Relaxed surfaces of Pt3B (P2221)

Miller indices refer to the conventional cell with roughly a = 3.8 Å, b = 7.2 Å, c = 4.0 Å. A slab's termination, or an adsorbate's site, needn't be the most stable one. Unless it was free, the lattice is the bulk crystal's, which may come from another functional.

A (010) slab (8 B and 24 Pt atoms), relaxed in r2SCAN:
32
Lattice="5.5122 0 0 0.1959 5.5087 0 0 0 26.6023" pbc="T T F"
Pt 4.461 1.688 7.192
Pt 1.713 2.44 7.25
Pt 2.667 5.184 7.19
Pt 5.415 4.432 7.25
B 0.71 0.681 7.92
B 3.563 3.437 7.912
Pt 2.101 0.69 9.67
Pt 4.842 0.679 9.67
Pt 4.942 3.379 9.671
Pt 2.179 3.499 9.669
B 2.139 2.086 11.222
B 4.988 4.792 11.225
Pt 0.714 0.686 12.169
Pt 3.467 0.686 12.201
Pt 0.807 3.44 12.217
Pt 3.559 3.439 12.183
Pt 2.135 2.057 14.397
Pt 4.891 2.062 14.35
Pt 2.233 4.814 14.365
Pt 4.99 4.82 14.383
B 0.685 0.683 15.344
B 3.587 3.441 15.341
Pt 2.081 0.671 16.897
Pt 4.783 0.693 16.898
Pt 2.191 3.44 16.897
Pt 5.001 3.436 16.895
B 2.139 2.061 18.647
B 4.993 4.816 18.655
Pt 0.347 1.121 19.317
Pt 3.932 3.001 19.316
Pt 3.082 0.265 19.377
Pt 1.196 3.857 19.374

A (111) slab (8 B and 24 Pt atoms), relaxed in r2SCAN with the first 14 atoms held:
32
Lattice="5.5122 0 0 2.6581 7.7669 0 0 0 24.3497" pbc="T T F"
Pt 2.043 4.641 10.623
Pt 4.799 4.675 10.636
Pt 6.226 2.116 11.138
Pt 3.47 2.15 11.151
Pt 6.208 7.046 11.501
Pt 3.39 7.023 11.561
B 2.141 0.739 12.089
B 6.226 5.075 12.261
Pt 2.141 3.698 13.211
Pt 4.897 3.664 13.198
Pt 3.568 1.139 13.714
Pt 0.811 1.173 13.727
Pt 6.244 6.046 14.136
Pt 3.55 6.069 14.076
Pt 2.158 5.259 8.038
B 6.56 6.913 7.991
Pt 4.885 5.688 8.14
Pt 3.798 3.157 8.466
Pt 1.052 2.851 8.58
Pt 0.23 0.122 8.659
Pt 2.925 0.64 8.795
B 4.827 1.735 9.552
B 3.429 6.07 9.66
B 7.648 7.543 14.687
B 3.551 4.029 14.858
Pt 2.191 2.676 15.813
Pt 4.978 2.703 15.835
Pt 0.843 0.221 16.313
Pt 3.632 0.246 16.309
Pt 6.247 4.998 16.555
Pt 3.41 5.086 16.643
B 4.919 6.523 16.696

A (101) slab (16 B and 48 Pt atoms), relaxed in r2SCAN:
64
Lattice="5.5122 0 0 0 14.5242 0 0 0 25.2374" pbc="T T F"
Pt 3.547 10.037 7.301
Pt 0.835 9.828 7.46
B 3.91 5.978 7.907
Pt 0.212 7.16 8.204
Pt 2.863 7.586 8.255
Pt 4.936 12.075 8.405
Pt 5.115 4.499 8.463
Pt 2.19 12.034 8.484
Pt 2.322 4.811 8.568
B 4.72 8.913 8.565
Pt 0.962 14.473 8.57
Pt 3.611 14.391 8.658
B 4.963 1.328 8.858
Pt 0.923 2.481 9.719
Pt 3.615 2.559 9.739
B 0.788 5.69 9.755
B 0.768 12.885 9.882
Pt 3.378 9.831 9.985
Pt 0.61 9.75 10.058
Pt 3.422 7.212 11.098
B 2.243 1.571 11.201
Pt 4.891 4.686 11.224
Pt 0.618 7.216 11.152
Pt 4.865 11.992 11.224
Pt 3.689 0.037 11.34
Pt 2.112 4.705 11.279
Pt 2.132 11.988 11.284
B 2.077 8.793 11.351
Pt 0.887 14.478 11.383
Pt 0.852 2.528 12.512
Pt 3.616 2.545 12.56
B 3.581 5.686 12.571
Pt 0.771 9.79 12.725
Pt 3.52 9.808 12.677
B 3.554 12.948 12.667
B 5.058 1.531 13.886
Pt 0.736 7.216 13.854
Pt 3.446 7.299 13.897
Pt 2.27 4.729 14.013
Pt 5.003 4.726 13.953
B 4.893 8.833 14.037
Pt 2.244 11.948 14.013
Pt 5.023 11.967 13.959
Pt 1.005 14.478 14.086
Pt 3.713 14.474 14.14
Pt 1.013 2.488 15.179
Pt 3.757 2.569 15.253
B 0.855 5.622 15.356
Pt 0.7 9.743 15.519
Pt 3.52 9.821 15.498
B 0.835 12.952 15.482
B 2.172 8.59 16.379
Pt 3.524 7.128 16.58
B 2.415 1.651 16.672
Pt 0.661 7.211 16.667
Pt 4.813 12.073 16.67
Pt 2.199 4.813 16.833
Pt 4.945 4.772 16.753
Pt 2.02 11.761 16.775
Pt 4.272 0.324 16.983
Pt 1.411 14.422 17.033
B 3.225 13.24 17.33
Pt 0.788 2.566 17.777
Pt 3.588 2.774 17.937

A (121) slab (20 B and 60 Pt atoms), relaxed in r2SCAN with the first 32 atoms held:
80
Lattice="5.5122 0 0 -0.3919 18.23 0 0 0 25.2435" pbc="T T F"
Pt 0.696 6.221 11.499
Pt 0.5 15.336 11.499
Pt 3.39 6.183 11.55
Pt 3.194 15.298 11.55
B 0.714 4.116 11.671
B 0.518 13.231 11.671
Pt 3.372 9.045 11.953
Pt 0.616 9.074 11.975
Pt 0.42 18.189 11.975
Pt 3.176 18.16 11.953
Pt 2.141 2.527 12.194
Pt 4.897 2.498 12.172
Pt 1.945 11.642 12.194
Pt 4.701 11.613 12.172
B 4.799 7.456 12.476
B 4.603 16.571 12.476
Pt 0.731 4.518 13.745
Pt 3.55 4.557 13.693
Pt 0.535 13.633 13.745
Pt 3.354 13.672 13.693
B 3.568 2.451 13.865
B 3.372 11.566 13.865
Pt 0.714 7.38 14.147
Pt 0.518 16.495 14.147
Pt 3.47 7.409 14.169
Pt 3.274 16.524 14.169
Pt 2.239 0.833 14.366
Pt 4.995 0.862 14.388
Pt 2.043 9.948 14.366
Pt 4.799 9.977 14.388
B 2.141 5.791 14.67
B 1.945 14.906 14.67
B 0.699 1.411 7.233
Pt 1.758 18.149 7.208
Pt 4.48 18.097 7.214
B 0.399 16.557 7.295
Pt 4.711 2.789 7.594
Pt 2.044 2.882 7.557
Pt 3.115 12.533 7.642
Pt 0.448 12.616 7.713
Pt 1.823 15.035 7.731
Pt 4.556 15.005 7.724
Pt 0.682 5.259 7.927
Pt 3.489 5.341 7.907
B 1.994 6.747 8.123
B 4.569 11.267 8.273
Pt 0.539 7.815 9.158
Pt 3.332 7.908 9.152
Pt 3.199 17.027 9.348
B 3.195 14.934 9.446
Pt 0.389 16.947 9.424
B 4.619 6.223 9.548
Pt 0.621 1.549 9.699
Pt 3.4 1.611 9.706
Pt 0.452 10.581 9.669
Pt 3.186 10.7 9.747
Pt 1.846 13.305 10.005
Pt 4.581 13.308 10.036
Pt 2.052 4.136 10.083
Pt 4.765 4.164 10.081
B 2.134 0.068 10.314
B 1.932 9.036 10.289
Pt 0.861 2.95 15.94
Pt 3.416 11.878 15.95
B 0.894 0.649 15.994
Pt 3.544 2.931 15.953
Pt 0.754 11.91 15.989
B 0.679 9.833 16.133
B 4.949 4.348 16.372
Pt 3.479 5.8 16.4
Pt 0.799 5.851 16.407
B 4.797 13.299 16.404
Pt 0.626 14.837 16.381
Pt 3.335 14.769 16.355
Pt 2.17 8.335 16.521
Pt 4.891 8.258 16.471
Pt 4.728 17.247 16.557
Pt 2.002 17.251 16.58
Pt 3.783 1.02 17.675
Pt 1.057 1.086 17.902
